Relaxed crystal structures

RbAs4O6Br (P6/mmm), relaxed in vdW-DF3-opt2:
{"group": "P6/mmm", "cell": {"a": 5.305, "c": 9.035}, "sites": [["Rb", "1a", 0, 0, 0], ["As", "4h", "1/3", "2/3", 0.2964], ["O", "6i", 0.5, 0, 0.1868], ["Br", "1b", 0, 0, 0.5]]}

CsSb4O6Cl (P6/mmm), relaxed in vdW-DF3-opt2:
{"group": "P6/mmm", "cell": {"a": 5.782, "c": 9.554}, "sites": [["Cs", "1a", 0, 0, 0], ["Sb", "4h", "1/3", "2/3", 0.2968], ["O", "6i", 0.5, 0, 0.1836], ["Cl", "1b", 0, 0, 0.5]]}

CsSb4O6I (P6/mmm), relaxed in vdW-DF3-opt2:
{"group": "P6/mmm", "cell": {"a": 5.82, "c": 9.635}, "sites": [["Cs", "1a", 0, 0, 0], ["Sb", "4h", "1/3", "2/3", 0.2921], ["O", "6i", 0.5, 0, 0.1806], ["I", "1b", 0, 0, 0.5]]}

KAs4O6Cl (Fmm2), relaxed in vdW-DF3-opt2:
{"group": "Fmm2", "cell": {"a": 5.283, "b": 21.567, "c": 9.277}, "sites": [["Cl", "4a", 0, 0, 0], ["K", "4a", 0, 0, 0.3315], ["As", "8c", 0, 0.173, 0.3359], ["As", "8c", 0, 0.1714, 0.6612], ["O", "8c", 0, 0.1269, 0.4974], ["O", "16e", 0.2486, 0.1303, 0.2493]]}

NaAs4O6Cl (P6/mmm), relaxed in vdW-DF3-opt2:
{"group": "P6/mmm", "cell": {"a": 5.261, "c": 8.64}, "sites": [["Na", "1a", 0, 0, 0], ["As", "4h", "1/3", "2/3", 0.2907], ["O", "6i", 0.5, 0, 0.1753], ["Cl", "1b", 0, 0, 0.5]]}

NaAs4O6Cl (R3m), relaxed in vdW-DF3-opt2:
{"group": "R3m", "cell": {"a": 5.275, "c": 25.979}, "sites": [["Na", "3a", 0, 0, 0.1437], ["Cl", "3a", 0, 0, 0.0128], ["As", "3a", 0, 0, 0.4024], ["As", "3a", 0, 0, 0.2635], ["As", "3a", 0, 0, 0.7355], ["As", "3a", 0, 0, 0.5937], ["O", "9b", 0.5002, 0.4998, 0.1076], ["O", "9b", 0.4975, 0.5025, 0.8908]]}

NaAs4O6Cl (Cm), relaxed in vdW-DF3-opt2:
{"group": "Cm", "cell": {"a": 9.203, "b": 5.261, "c": 8.691, "beta": 101.76}, "sites": [["Na", "2a", 0, 0, 0], ["As", "2a", 0.2984, 0, 0.3013], ["As", "2a", 0.3475, 0, 0.7253], ["As", "2a", 0.6287, 0, 0.3001], ["As", "2a", 0.6783, 0, 0.7247], ["O", "2a", 0.4404, 0, 0.1844], ["O", "2a", 0.5361, 0, 0.8422], ["O", "4b", 0.1865, 0.2453, 0.1846], ["O", "4b", 0.29, 0.2544, 0.8417], ["Cl", "2a", 0.9881, 0, 0.5223]]}

NaAs4O6Br (R3m), relaxed in vdW-DF3-opt2:
{"group": "R3m", "cell": {"a": 5.287, "c": 26.316}, "sites": [["Na", "3a", 0, 0, 0.146], ["Br", "3a", 0, 0, 0.0066], ["As", "3a", 0, 0, 0.4025], ["As", "3a", 0, 0, 0.2631], ["As", "3a", 0, 0, 0.7356], ["As", "3a", 0, 0, 0.5932], ["O", "9b", 0.5002, 0.4998, 0.1072], ["O", "9b", 0.4974, 0.5026, 0.8908]]}
